Relaxed structures from a DFT study of Ta on Si's site in SiC (P63mc)

They can include metastable forms and reference structures, such as a clean host or a free molecule. Learned potentials proposed many of the starting structures, and made any amorphous part.

A periodic cell (C80Si79Ta, net moment 1 μB), relaxed in HSE06:
160
Lattice="-6.1558 10.6622 0 7.6948 -2.6655 -10.0772 -12.3116 -5.3311 0" pbc="T T T"
Si -1.539 -2.665 -10.055
Si -1.54 2.662 -10.073
Si -3.081 5.332 -10.073
C -6.155 -5.33 -8.187
C -3.083 -5.344 -8.2
C -7.699 -2.662 -8.192
C -4.632 -2.662 -8.201
C 1.561 -2.657 -8.206
C 4.625 -2.662 -8.189
C -9.231 0.003 -8.189
C -6.156 0.001 -8.189
C -3.089 0.009 -8.203
C 0.017 0.016 -8.206
C 3.082 0.004 -8.19
C -10.771 2.661 -8.191
C -7.694 2.667 -8.189
C -4.619 2.665 -8.192
C -1.541 2.665 -8.184
C 1.544 2.672 -8.19
C -6.153 5.319 -8.203
C -3.078 5.331 -8.184
C 0.001 5.33 -8.191
C -1.535 -2.662 -8.125
Si -4.623 -6.23 -7.557
Si -6.168 -3.553 -7.558
Si -3.122 -3.579 -7.579
Si 0.053 -3.577 -7.582
Si -7.695 -0.887 -7.558
Si -4.617 -0.889 -7.56
Si 1.545 -0.884 -7.563
Si 4.618 -0.888 -7.558
Si -1.534 -0.83 -7.581
Si -9.231 1.778 -7.558
Si -6.156 1.778 -7.558
Si -3.082 1.782 -7.557
Si 0.008 1.789 -7.558
Si 3.077 1.781 -7.558
Si -7.695 4.445 -7.56
Si -4.614 4.437 -7.557
Si -1.537 4.443 -7.557
Si 1.542 4.448 -7.559
Si -3.064 7.11 -7.559
Si 0.004 7.104 -7.559
C -7.696 -6.221 -5.664
C -3.279 -3.666 -5.714
C -6.204 -3.555 -5.662
C -9.245 -3.55 -5.663
C -10.764 -0.875 -5.662
C -7.695 -0.886 -5.662
C -4.614 -0.89 -5.663
C 1.544 -0.884 -5.666
C -1.518 -0.705 -5.725
C -12.304 1.765 -5.664
C -9.227 1.78 -5.662
C -6.155 1.778 -5.662
C -3.088 1.795 -5.665
C 0.019 1.815 -5.665
C -10.798 4.403 -5.662
C -7.694 4.449 -5.663
C -4.604 4.425 -5.664
C -1.535 4.442 -5.663
C -5.981 7.035 -5.725
C -3.034 7.109 -5.666
Ta -1.583 -2.698 -5.203
Si -9.231 -5.327 -5.042
Si -6.165 -5.335 -5.04
Si -7.719 -2.662 -5.035
Si -4.686 -2.667 -5.03
Si -10.766 -2.646 -5.037
Si -9.229 0.007 -5.038
Si -6.158 0.003 -5.037
Si -3.082 0.031 -5.037
Si 0.024 0.05 -5.037
Si -10.777 2.644 -5.035
Si -13.829 2.665 -5.04
Si -7.691 2.666 -5.037
Si -4.616 2.666 -5.038
Si -1.538 2.67 -5.042
Si -9.27 5.275 -5.03
Si -6.129 5.312 -5.036
Si -3.071 5.331 -5.043
Si 0.002 5.328 -5.039
Si -4.558 7.996 -5.037
C -9.233 -5.33 -3.152
C -3.077 0.004 -3.151
C 0.003 0.004 -3.151
C -13.847 2.667 -3.152
C -4.616 2.666 -3.151
C -1.539 2.666 -3.152
C -12.312 5.331 -3.151
C -6.151 5.33 -3.151
C -3.077 5.332 -3.153
C -4.611 7.999 -3.15
C -10.771 -2.661 -3.146
C -7.702 -2.662 -3.145
C -4.627 -2.664 -3.144
C -12.31 -0.001 -3.148
C -9.232 0.002 -3.146
C -6.156 0.002 -3.146
C -10.773 2.659 -3.145
C -7.693 2.666 -3.146
C -9.238 5.322 -3.144
C -7.709 7.987 -3.087
Si -10.77 -4.441 -2.52
Si -7.696 -4.442 -2.522
Si -12.313 -1.777 -2.52
Si -9.236 -1.772 -2.511
Si -6.162 -1.776 -2.514
Si -3.082 -1.772 -2.51
Si -13.851 0.89 -2.523
Si -10.771 0.885 -2.513
Si -7.696 0.889 -2.513
Si -4.615 0.892 -2.52
Si -1.537 0.89 -2.521
Si -9.236 3.549 -2.514
Si -15.386 3.556 -2.518
Si -12.311 3.554 -2.52
Si -6.151 3.555 -2.52
Si -3.077 3.555 -2.521
Si -10.775 6.219 -2.516
Si -7.693 6.212 -2.509
Si -4.615 6.222 -2.521
Si -6.159 8.883 -2.522
C -10.771 -4.445 -0.628
C -12.313 -1.778 -0.626
C -9.236 -1.773 -0.613
C -6.159 -1.776 -0.622
C -13.854 0.891 -0.629
C -10.772 0.885 -0.613
C -7.697 0.888 -0.614
C -4.612 0.893 -0.629
C -1.537 0.888 -0.625
C -15.388 3.555 -0.624
C -12.314 3.555 -0.629
C -9.235 3.551 -0.622
C -6.15 3.556 -0.629
C -3.076 3.556 -0.626
C -13.851 6.218 -0.629
C -10.773 6.22 -0.621
C -7.698 6.207 -0.613
C -4.618 6.222 -0.627
C -9.245 8.889 -0.613
C -6.154 8.885 -0.624
Si -10.776 -2.671 -0.007
Si -7.695 -2.671 -0.007
Si -12.32 0 -0.007
Si -6.147 0.004 -0.008
Si -3.077 0.001 0.001
Si 0.001 -0.002 -0.003
Si -13.851 2.667 -0.002
Si -10.778 2.668 -0.007
Si -7.687 2.672 -0.008
Si -4.613 2.668 -0.003
Si -1.539 2.665 -0.001
Si -15.389 5.331 -0.001
Si -12.312 5.331 -0.003
Si -6.155 5.332 0.001
Si -3.08 5.334 -0.004
Si -7.698 7.994 -0.007
Si -4.617 7.998 -0.002

A periodic cell (C80Si79Ta, charge +1), relaxed in HSE06:
160
Lattice="-6.1558 10.6622 0 7.6948 -2.6655 -10.0772 -12.3116 -5.3311 0" pbc="T T T"
Si -6.153 -5.315 -10.075
Si -3.095 -5.331 -10.076
Si -0.057 -5.338 -10.074
Si 1.519 -2.618 -10.073
Si 4.641 -2.614 -10.073
Si -9.217 -0.003 -10.076
Si -6.162 -0.016 -10.076
Si 0.003 0.002 -10.075
Si -4.65 2.62 -10.074
Si -1.507 2.624 -10.073
Si 0.058 5.326 -10.072
C -6.156 -5.327 -8.186
C -3.082 -5.331 -8.187
C -7.694 -2.667 -8.187
C -4.617 -2.665 -8.188
C -1.54 -2.666 -8.188
C 1.537 -2.662 -8.189
C 4.62 -2.661 -8.189
C -9.23 -0.001 -8.188
C -6.156 -0.004 -8.187
C -3.078 0 -8.188
C 0.001 0 -8.188
C 3.077 0 -8.189
C -10.772 2.666 -8.189
C -7.696 2.664 -8.19
C -4.62 2.661 -8.19
C -1.536 2.662 -8.189
C 1.54 2.665 -8.189
C -6.162 5.33 -8.19
C 0.007 5.331 -8.188
C -3.078 5.331 -8.109
Si -4.619 -6.22 -7.557
Si -6.154 -3.551 -7.555
Si -3.081 -3.553 -7.557
Si -0.004 -3.553 -7.557
Si -7.694 -0.891 -7.556
Si -4.617 -0.891 -7.557
Si -1.538 -0.888 -7.558
Si 1.538 -0.882 -7.553
Si 4.618 -0.88 -7.555
Si -9.234 1.775 -7.557
Si -6.162 1.77 -7.557
Si -3.078 1.773 -7.557
Si 0.006 1.773 -7.553
Si 3.079 1.777 -7.558
Si -7.704 4.439 -7.557
Si 1.549 4.44 -7.553
Si 0.005 7.111 -7.554
Si -4.644 4.427 -7.538
Si -1.511 4.428 -7.536
Si -3.077 7.138 -7.537
C -7.697 -6.22 -5.664
C -9.237 -3.556 -5.665
C -6.155 -3.553 -5.657
C -3.078 -3.554 -5.659
C -10.771 -0.889 -5.661
C -7.695 -0.889 -5.663
C -4.616 -0.889 -5.658
C -1.538 -0.888 -5.665
C 1.538 -0.888 -5.661
C -12.312 1.777 -5.662
C -9.234 1.777 -5.663
C -6.156 1.778 -5.666
C -3.078 1.781 -5.666
C 0 1.776 -5.661
C -10.774 4.441 -5.664
C -7.694 4.441 -5.666
C -4.622 4.439 -5.655
C -1.532 4.44 -5.653
C -6.152 7.106 -5.666
C -3.077 7.114 -5.654
Si -6.159 -5.335 -5.048
Si -7.701 -2.667 -5.048
Si -4.616 -2.665 -5.038
Si -1.534 -2.666 -5.049
Si -12.306 0.001 -5.034
Si -9.233 0 -5.039
Si -6.158 0.003 -5.049
Si -3.075 0.005 -5.049
Si 0 0 -5.038
Si 3.076 0 -5.039
Si -13.847 2.668 -5.036
Si -10.772 2.665 -5.04
Si -7.696 2.665 -5.042
Si -4.618 2.662 -5.037
Si -1.537 2.663 -5.035
Si 1.538 2.665 -5.039
Si -9.232 5.327 -5.049
Si -6.159 5.331 -5.037
Si -3.077 5.331 -5.04
Si -4.618 7.999 -5.035
C -9.235 -5.333 -3.151
C -10.777 -2.666 -3.151
C -7.707 -2.67 -3.159
C -6.158 0.01 -3.16
C -3.074 0.012 -3.16
C -13.851 2.662 -3.15
C -7.693 2.666 -3.153
C -4.617 2.666 -3.15
C -12.32 5.322 -3.159
C -9.225 5.324 -3.16
C -3.078 5.33 -3.152
C -7.682 7.993 -3.161
C -4.616 -2.665 -3.114
C -12.311 0.001 -3.148
C -9.234 0 -3.149
C 0.001 0 -3.149
C -10.772 2.665 -3.15
C -1.539 2.668 -3.15
C -6.155 5.331 -3.15
C -4.614 7.995 -3.15
Si -6.191 -1.758 -2.559
Si -3.042 -1.757 -2.559
Si -10.773 6.18 -2.559
Si -10.773 -4.442 -2.52
Si -7.7 -4.446 -2.526
Si -12.313 -1.774 -2.519
Si -9.244 -1.776 -2.522
Si -13.852 0.886 -2.519
Si -10.774 0.888 -2.518
Si -7.7 0.894 -2.523
Si -4.616 0.892 -2.525
Si -1.533 0.897 -2.521
Si -12.315 3.544 -2.521
Si -9.231 3.547 -2.523
Si -15.387 3.552 -2.52
Si -6.156 3.554 -2.521
Si -3.078 3.555 -2.52
Si -7.69 6.218 -2.525
Si -4.614 6.219 -2.52
Si -6.145 8.887 -2.521
C -6.28 -1.708 -0.67
C -10.774 6.077 -0.67
C -9.107 8.958 -0.67
C -10.772 -4.441 -0.625
C -12.316 -1.77 -0.625
C -9.261 -1.775 -0.626
C -13.854 0.881 -0.625
C -10.775 0.888 -0.624
C -7.707 0.903 -0.626
C -4.616 0.89 -0.627
C -1.523 0.912 -0.625
C -12.322 3.529 -0.626
C -9.226 3.536 -0.626
C -15.382 3.552 -0.625
C -6.156 3.554 -0.625
C -3.08 3.554 -0.625
C -13.853 6.217 -0.628
C -7.692 6.219 -0.627
C -4.614 6.219 -0.624
C -6.127 8.888 -0.626
Ta -10.771 7.997 -0.063
Si -12.305 -5.327 0.001
Si -12.313 0.002 0
Si -9.242 0.002 0
Si -10.773 2.658 0.001
Si -4.616 2.674 0
Si -15.397 5.325 -0.001
Si -6.147 5.328 0
Si -3.078 5.328 0.001

A periodic cell (C80Si79Ta, charge -1, net moment 2 μB), relaxed in HSE06:
160
Lattice="-6.1558 10.6622 0 7.6948 -2.6655 -10.0772 -12.3116 -5.3311 0" pbc="T T T"
Si 1.539 -2.664 -10.076
Si -3.079 -5.331 -10.031
C -6.178 -5.326 -8.207
C -7.695 -2.666 -8.188
C -4.633 -2.654 -8.207
C 1.539 -2.664 -8.187
C 4.616 -2.665 -8.186
C -1.524 -2.65 -8.206
C -9.233 0.001 -8.188
C -6.159 -0.002 -8.194
C -3.08 -0.001 -8.185
C 0.003 0.007 -8.191
C 3.07 0.003 -8.192
C -10.779 2.645 -8.207
C -7.692 2.647 -8.207
C -4.618 2.665 -8.185
C -1.539 2.664 -8.193
C 1.541 2.668 -8.189
C -6.135 5.338 -8.206
C -3.07 5.333 -8.19
C 0.001 5.325 -8.192
C -3.079 -5.331 -8.106
Si -4.676 -6.253 -7.56
Si -6.152 -3.558 -7.556
Si -0.005 -3.556 -7.557
Si -3.078 -3.489 -7.561
Si -7.695 -0.889 -7.558
Si -4.624 -0.885 -7.555
Si -1.533 -0.879 -7.555
Si 1.534 -0.886 -7.558
Si 4.604 -0.886 -7.555
Si -9.235 1.784 -7.557
Si -6.156 1.77 -7.555
Si -3.077 1.777 -7.558
Si 0.002 1.782 -7.559
Si 3.077 1.778 -7.558
Si -7.638 4.411 -7.562
Si -4.606 4.445 -7.556
Si -1.535 4.438 -7.56
Si 1.541 4.444 -7.558
Si -3.078 7.108 -7.557
Si -0.004 7.097 -7.555
C -7.75 -6.219 -5.663
C -9.236 -3.553 -5.661
C -6.154 -3.558 -5.66
C -3.075 -3.299 -5.731
C -10.766 -0.886 -5.661
C -7.696 -0.89 -5.661
C -4.637 -0.86 -5.664
C 1.524 -0.886 -5.662
C -1.516 -0.843 -5.662
C -12.339 1.73 -5.662
C -6.139 1.747 -5.664
C -9.235 1.783 -5.66
C -3.073 1.777 -5.663
C 0.01 1.792 -5.662
C -11.003 4.311 -5.73
C -7.472 4.32 -5.731
C -4.566 4.443 -5.664
C -1.53 4.429 -5.664
C -6.16 7.107 -5.663
C -3.082 7.106 -5.663
Ta -9.237 5.33 -5.341
Si -6.21 -5.348 -5.031
Si -10.767 -2.658 -5.037
Si -7.694 -2.667 -5.037
Si -4.626 -2.622 -5.031
Si -1.526 -2.614 -5.033
Si -9.231 0.004 -5.037
Si -6.156 0 -5.037
Si -3.08 0.003 -5.044
Si 0.005 0.022 -5.036
Si 3.052 0.001 -5.036
Si -10.814 2.629 -5.031
Si -7.661 2.638 -5.032
Si -4.613 2.664 -5.045
Si -1.537 2.662 -5.039
Si -6.105 5.318 -5.033
Si -3.055 5.329 -5.041
Si -0.004 5.309 -5.036
Si -4.622 7.996 -5.042
Si -1.546 7.994 -5.044
C -3.079 0 -3.152
C -13.852 2.665 -3.153
C -4.617 2.665 -3.153
C -3.073 5.332 -3.152
C -4.617 7.997 -3.153
C -9.241 -5.328 -3.144
C -10.772 -2.663 -3.146
C -7.697 -2.664 -3.144
C -4.62 -2.66 -3.145
C -12.311 -0.007 -3.144
C -9.233 -0.001 -3.144
C -6.158 -0.001 -3.147
C 0.003 0.006 -3.144
C -10.779 2.658 -3.144
C -7.692 2.661 -3.145
C -1.538 2.665 -3.147
C -12.322 5.33 -3.144
C -9.235 5.331 -3.126
C -6.146 5.332 -3.146
C -7.691 8.005 -3.147
Si -10.774 -4.436 -2.507
Si -7.696 -4.443 -2.515
Si -12.309 -1.781 -2.509
Si -9.236 -1.777 -2.509
Si -6.154 -1.776 -2.516
Si -3.078 -1.779 -2.521
Si -13.85 0.889 -2.522
Si -10.773 0.889 -2.514
Si -7.693 0.891 -2.516
Si -4.618 0.888 -2.521
Si -1.542 0.887 -2.519
Si -15.391 3.553 -2.523
Si -12.311 3.555 -2.52
Si -9.236 3.572 -2.535
Si -6.158 3.556 -2.522
Si -3.08 3.556 -2.524
Si -10.758 6.209 -2.534
Si -7.711 6.21 -2.537
Si -4.615 6.22 -2.518
Si -6.156 8.885 -2.519
C -10.774 -4.436 -0.608
C -12.31 -1.781 -0.61
C -9.238 -1.779 -0.609
C -6.153 -1.773 -0.626
C -13.853 0.89 -0.631
C -10.774 0.886 -0.623
C -7.691 0.89 -0.626
C -4.616 0.89 -0.624
C -1.541 0.888 -0.626
C -9.236 3.546 -0.623
C -15.39 3.551 -0.632
C -12.312 3.554 -0.622
C -6.157 3.556 -0.626
C -3.083 3.557 -0.632
C -13.853 6.221 -0.623
C -10.78 6.223 -0.622
C -7.688 6.222 -0.625
C -4.614 6.221 -0.623
C -9.232 8.885 -0.624
C -6.153 8.883 -0.629
Si -7.688 -2.663 -0.004
Si -12.317 0.004 -0.005
Si -9.228 0.006 -0.003
Si -3.078 -0.001 0.001
Si -13.851 2.666 -0.003
Si -10.771 2.665 0.001
Si -7.698 2.668 -0.003
Si -4.621 2.668 -0.003
Si -1.549 2.667 -0.005
Si -15.389 5.325 -0.005
Si -12.311 5.334 0.001
Si -9.234 5.33 -0.014
Si -6.157 5.335 -0.003
Si -3.078 5.332 -0.001
Si -10.771 7.994 -0.002
Si -7.692 7.992 -0.004
Si -4.615 7.997 0
Si -6.158 10.655 -0.004

A periodic cell (C80Si79Ta, charge +1), relaxed in HSE06:
160
Lattice="-6.1558 10.6622 0 7.6948 -2.6655 -10.0772 -12.3116 -5.3311 0" pbc="T T T"
Si -4.615 -7.994 -10.075
Si -1.54 -2.666 -10.076
Si 4.618 -2.662 -10.074
Si -9.228 -0.002 -10.074
Si -1.543 2.661 -10.074
Si 1.543 2.663 -10.075
Si -3.082 5.329 -10.074
C -6.157 -5.332 -8.189
C -3.081 -5.344 -8.199
C -7.699 -2.665 -8.192
C -4.63 -2.663 -8.2
C -1.54 -2.666 -8.153
C 1.551 -2.663 -8.199
C 4.621 -2.665 -8.189
C -9.232 0 -8.188
C -6.158 -0.001 -8.191
C -3.087 0.006 -8.199
C 0.009 0.008 -8.198
C 3.08 0.001 -8.19
C -10.772 2.662 -8.19
C -7.695 2.663 -8.191
C -4.619 2.664 -8.193
C -1.54 2.665 -8.187
C 1.541 2.668 -8.189
C -6.154 5.319 -8.199
C -3.078 5.329 -8.187
C 0 5.329 -8.191
Si -4.623 -6.229 -7.561
Si -6.167 -3.556 -7.562
Si -3.114 -3.575 -7.598
Si 0.034 -3.574 -7.598
Si -7.696 -0.889 -7.559
Si -4.623 -0.888 -7.565
Si 1.544 -0.886 -7.565
Si 4.617 -0.889 -7.559
Si -1.539 -0.85 -7.598
Si -9.233 1.775 -7.559
Si -6.157 1.775 -7.561
Si -3.082 1.782 -7.561
Si 0.004 1.786 -7.56
Si 3.077 1.778 -7.559
Si -7.696 4.436 -7.565
Si -4.613 4.435 -7.561
Si -1.537 4.442 -7.558
Si 1.541 4.445 -7.558
Si -3.068 7.107 -7.561
Si 0.002 7.105 -7.559
C -7.696 -6.222 -5.665
C -9.241 -3.553 -5.664
C -6.185 -3.557 -5.665
C -3.205 -3.628 -5.709
C -10.769 -0.882 -5.664
C -7.697 -0.889 -5.663
C -4.62 -0.889 -5.666
C 1.542 -0.887 -5.667
C -1.537 -0.747 -5.709
C -12.308 1.769 -5.665
C -9.232 1.776 -5.664
C -6.156 1.776 -5.664
C -3.086 1.794 -5.666
C 0.011 1.802 -5.665
C -10.789 4.418 -5.665
C -7.695 4.439 -5.666
C -4.605 4.426 -5.666
C -1.536 4.442 -5.665
C -6.031 7.038 -5.709
C -3.051 7.105 -5.666
Ta -1.54 -2.667 -5.101
Si -9.227 -5.327 -5.04
Si -6.163 -5.336 -5.04
Si -10.766 -2.651 -5.038
Si -7.711 -2.664 -5.038
Si -4.674 -2.661 -5.035
Si -9.233 0.002 -5.039
Si -6.165 0.002 -5.039
Si -3.11 0.04 -5.034
Si 0.034 0.045 -5.035
Si -10.776 2.648 -5.038
Si -13.834 2.665 -5.039
Si -7.696 2.656 -5.039
Si -4.62 2.663 -5.037
Si -1.539 2.672 -5.039
Si -9.258 5.278 -5.035
Si -6.136 5.283 -5.035
Si -3.07 5.327 -5.04
Si 0.002 5.329 -5.039
Si -4.56 8.003 -5.035
C -9.233 -5.332 -3.153
C -4.623 -2.667 -3.15
C -3.08 0.003 -3.15
C 0.003 0.004 -3.151
C -13.847 2.665 -3.152
C -4.617 2.665 -3.15
C -1.54 2.665 -3.152
C -12.312 5.33 -3.153
C -9.237 5.325 -3.15
C -6.154 5.327 -3.151
C -3.078 5.33 -3.153
C -4.611 7.996 -3.151
C -10.772 -2.663 -3.149
C -7.699 -2.665 -3.149
C -12.312 -0.002 -3.15
C -9.234 0 -3.149
C -6.157 0 -3.149
C -10.774 2.66 -3.149
C -7.695 2.664 -3.149
C -7.695 7.996 -3.071
Si -10.766 -4.437 -2.518
Si -7.695 -4.443 -2.522
Si -12.312 -1.777 -2.52
Si -9.235 -1.774 -2.517
Si -6.165 -1.776 -2.517
Si -3.105 -1.763 -2.498
Si -13.85 0.888 -2.522
Si -10.773 0.884 -2.518
Si -7.698 0.886 -2.518
Si -4.622 0.893 -2.516
Si -1.538 0.893 -2.517
Si -9.237 3.544 -2.517
Si -6.154 3.547 -2.516
Si -15.38 3.556 -2.517
Si -12.311 3.552 -2.521
Si -3.077 3.554 -2.519
Si -10.778 6.216 -2.517
Si -7.696 6.188 -2.498
Si -4.612 6.217 -2.517
Si -6.129 8.9 -2.499
C -10.771 -4.445 -0.627
C -12.313 -1.779 -0.627
C -9.235 -1.776 -0.619
C -6.157 -1.778 -0.625
C -13.854 0.889 -0.629
C -10.773 0.886 -0.62
C -7.696 0.887 -0.619
C -4.615 0.89 -0.626
C -1.538 0.887 -0.625
C -15.388 3.553 -0.625
C -12.314 3.554 -0.629
C -9.235 3.552 -0.625
C -6.153 3.554 -0.626
C -3.077 3.554 -0.626
C -13.851 6.216 -0.629
C -10.773 6.219 -0.624
C -7.696 6.212 -0.615
C -4.618 6.22 -0.626
C -9.24 8.887 -0.615
C -6.15 8.887 -0.616
Si -10.775 -2.671 -0.01
Si -7.695 -2.672 -0.01
Si -12.319 0 -0.011
Si -6.151 0.001 -0.009
Si -13.851 2.665 -0.004
Si -10.778 2.667 -0.011
Si -7.691 2.669 -0.009
Si -4.614 2.667 -0.002
Si -1.54 2.665 -0.002
Si -15.389 5.329 -0.003
Si -12.313 5.329 -0.005
Si -3.079 5.331 -0.003
Si -7.694 7.995 -0.001

A periodic cell (C80Si79Ta, net moment 1 μB), relaxed in HSE06:
160
Lattice="-6.1558 10.6622 0 7.6948 -2.6655 -10.0772 -12.3116 -5.3311 0" pbc="T T T"
Si -3.078 -5.331 -10.056
Si -3.079 -0.005 -10.074
Si -4.62 2.666 -10.074
C -6.171 -5.329 -8.202
C -7.695 -2.666 -8.191
C -4.628 -2.658 -8.205
C -1.522 -2.651 -8.208
C 1.544 -2.662 -8.192
C 4.617 -2.666 -8.189
C -9.233 0.001 -8.191
C -6.158 -0.001 -8.194
C -3.08 -0.002 -8.186
C 0.005 0.006 -8.192
C 3.074 0.003 -8.194
C -10.778 2.651 -8.202
C -7.692 2.652 -8.204
C -4.617 2.665 -8.186
C -1.538 2.663 -8.193
C 1.541 2.668 -8.191
C -6.134 5.339 -8.208
C -3.069 5.333 -8.191
C 0.002 5.326 -8.193
C -3.073 -5.329 -8.127
Si -4.661 -6.245 -7.58
Si -6.156 -3.555 -7.562
Si 0.006 -3.55 -7.564
Si -3.072 -3.496 -7.583
Si -7.695 -0.889 -7.56
Si -4.621 -0.884 -7.559
Si -1.531 -0.877 -7.56
Si 1.538 -0.885 -7.559
Si 4.604 -0.889 -7.559
Si -9.233 1.778 -7.562
Si -6.153 1.771 -7.559
Si -3.076 1.776 -7.559
Si 0.003 1.781 -7.56
Si 3.077 1.778 -7.56
Si -7.642 4.419 -7.583
Si -4.603 4.444 -7.56
Si -1.535 4.438 -7.561
Si 1.541 4.443 -7.56
Si -3.076 7.108 -7.559
Si -0.006 7.097 -7.559
C -7.743 -6.222 -5.664
C -9.234 -3.553 -5.663
C -6.153 -3.556 -5.665
C -3.056 -3.37 -5.727
C -10.766 -0.886 -5.663
C -7.694 -0.889 -5.664
C -4.627 -0.871 -5.666
C -1.519 -0.851 -5.666
C 1.528 -0.885 -5.665
C -12.337 1.736 -5.663
C -9.233 1.782 -5.665
C -6.144 1.759 -5.666
C -3.074 1.776 -5.665
C 0.009 1.789 -5.664
C -10.973 4.328 -5.716
C -7.522 4.369 -5.727
C -4.574 4.443 -5.668
C -1.532 4.43 -5.666
C -6.15 7.112 -5.667
C -3.079 7.106 -5.665
Ta -9.28 5.301 -5.204
Si -6.225 -5.334 -5.032
Si -10.768 -2.659 -5.039
Si -7.696 -2.664 -5.039
Si -4.621 -2.635 -5.038
Si -1.514 -2.616 -5.039
Si -9.23 -0.001 -5.039
Si -6.155 0 -5.04
Si -3.077 0.004 -5.044
Si 0.007 0.019 -5.039
Si 3.054 0.003 -5.037
Si -10.809 2.608 -5.032
Si -7.669 2.646 -5.038
Si -4.61 2.665 -5.044
Si -1.537 2.662 -5.04
Si -6.098 5.329 -5.039
Si -3.057 5.329 -5.042
Si -0.004 5.308 -5.037
Si -4.614 8 -5.043
Si -1.548 7.991 -5.041
C -4.616 -2.662 -3.152
C -6.155 0 -3.152
C -3.078 0 -3.154
C -13.851 2.665 -3.153
C -7.69 2.664 -3.153
C -4.616 2.666 -3.155
C -6.15 5.332 -3.152
C -3.074 5.332 -3.153
C -7.692 8 -3.152
C -4.616 7.997 -3.154
C -9.241 -5.329 -3.147
C -10.771 -2.664 -3.148
C -7.695 -2.665 -3.148
C -12.312 -0.008 -3.147
C -9.232 -0.001 -3.148
C 0.002 0.004 -3.148
C -10.777 2.655 -3.146
C -1.538 2.664 -3.149
C -12.322 5.332 -3.146
C -9.249 5.321 -3.088
Si -10.775 -4.438 -2.513
Si -7.701 -4.442 -2.515
Si -12.31 -1.782 -2.514
Si -9.235 -1.778 -2.515
Si -6.154 -1.774 -2.522
Si -3.076 -1.777 -2.522
Si -13.85 0.887 -2.522
Si -10.774 0.883 -2.515
Si -7.691 0.889 -2.521
Si -4.616 0.889 -2.523
Si -1.54 0.887 -2.521
Si -9.232 3.546 -2.511
Si -15.391 3.553 -2.523
Si -12.314 3.552 -2.517
Si -6.154 3.555 -2.523
Si -3.078 3.555 -2.524
Si -10.778 6.225 -2.511
Si -7.699 6.217 -2.524
Si -4.613 6.221 -2.52
Si -6.153 8.886 -2.521
C -10.775 -4.439 -0.614
C -12.311 -1.781 -0.615
C -9.236 -1.778 -0.615
C -6.151 -1.773 -0.631
C -13.853 0.889 -0.63
C -10.774 0.884 -0.624
C -7.689 0.89 -0.631
C -4.615 0.89 -0.628
C -1.541 0.887 -0.627
C -9.237 3.541 -0.614
C -15.39 3.551 -0.631
C -12.312 3.553 -0.623
C -6.157 3.556 -0.629
C -3.081 3.556 -0.631
C -13.854 6.22 -0.624
C -10.784 6.223 -0.614
C -7.693 6.219 -0.626
C -4.616 6.22 -0.626
C -9.232 8.884 -0.627
C -6.154 8.882 -0.629
Si -7.686 -2.662 -0.01
Si -12.317 0.002 -0.009
Si -9.226 0.006 -0.01
Si -6.152 0.002 -0.005
Si -3.078 -0.001 -0.003
Si -0.003 -0.007 -0.008
Si -13.851 2.665 -0.005
Si -7.694 2.666 -0.001
Si -4.619 2.667 -0.005
Si -1.547 2.665 -0.009
Si -15.39 5.325 -0.009
Si -9.237 5.328 -0.008
Si -6.156 5.332 -0.003
Si -3.079 5.331 -0.004
Si -10.772 7.997 -0.001
Si -7.694 7.993 -0.004
Si -4.616 7.996 -0.003
